Relaxed point defects in AcTe (Fm-3m)

Each is one defect in a periodic cell, named by the atoms that it adds and removes. Nearby atoms may have rearranged, and its site needn't be the most stable one. Unless it was free, the lattice is the bulk crystal's, which may come from another functional.

One Te vacancy (Ac27Te26), relaxed in r2SCAN+rVV10:
53
Lattice="-10.0048 0 10.0048 10.0048 -10.0048 0 0 10.0048 10.0048" pbc="T T T"
Ac 6.662 -6.67 0.008
Ac 3.335 -3.343 0.008
Ac 6.662 -9.997 3.335
Ac 3.335 -6.67 3.335
Te 6.746 -6.67 3.335
Ac 0.008 -3.343 3.335
Te 3.335 -3.259 3.335
Ac 6.662 -3.343 3.335
Te -0.012 -0.012 3.335
Ac 0.021 0.021 6.649
Ac 3.335 -9.997 6.662
Ac 0.008 -6.67 6.662
Te 3.335 -6.67 6.746
Ac 6.662 -6.67 6.662
Te -0.01 -3.325 6.68
Ac 3.335 -3.343 6.662
Te 6.68 -3.325 6.68
Te -3.325 -0.01 6.68
Te 3.335 -0.012 6.682
Te -0.012 3.335 6.682
Te 3.335 3.335 9.929
Te -0.012 -6.67 9.992
Ac 0.021 -3.356 10.026
Te -3.325 -3.325 9.995
Te 3.335 -3.323 9.992
Ac -9.984 0.021 10.026
Te -6.67 -0.012 9.992
Ac -3.356 0.021 10.026
Te -0.01 -0.01 9.995
Ac 3.335 0.008 10.012
Te 6.68 -0.01 9.995
Te -3.323 3.335 9.992
Ac 0.008 3.335 10.012
Ac -3.356 6.649 10.026
Te -0.01 6.68 9.995
Ac -6.67 3.335 10.178
Te -0.012 -3.323 13.34
Te 3.335 -0.076 13.34
Te -3.323 -0.012 13.34
Ac 0.008 0.008 13.34
Ac -6.67 0.174 13.34
Ac -9.831 3.335 13.34
Ac -3.509 3.335 13.34
Te -0.076 3.335 13.34
Ac -6.67 6.496 13.34
Te -3.323 6.682 13.34
Ac -6.67 3.335 16.501
Ac -3.356 0.021 16.654
Te -0.01 -0.01 16.684
Te -3.323 3.335 16.687
Ac -9.984 6.649 16.654
Ac -3.356 6.649 16.654
Te -6.67 6.682 16.687
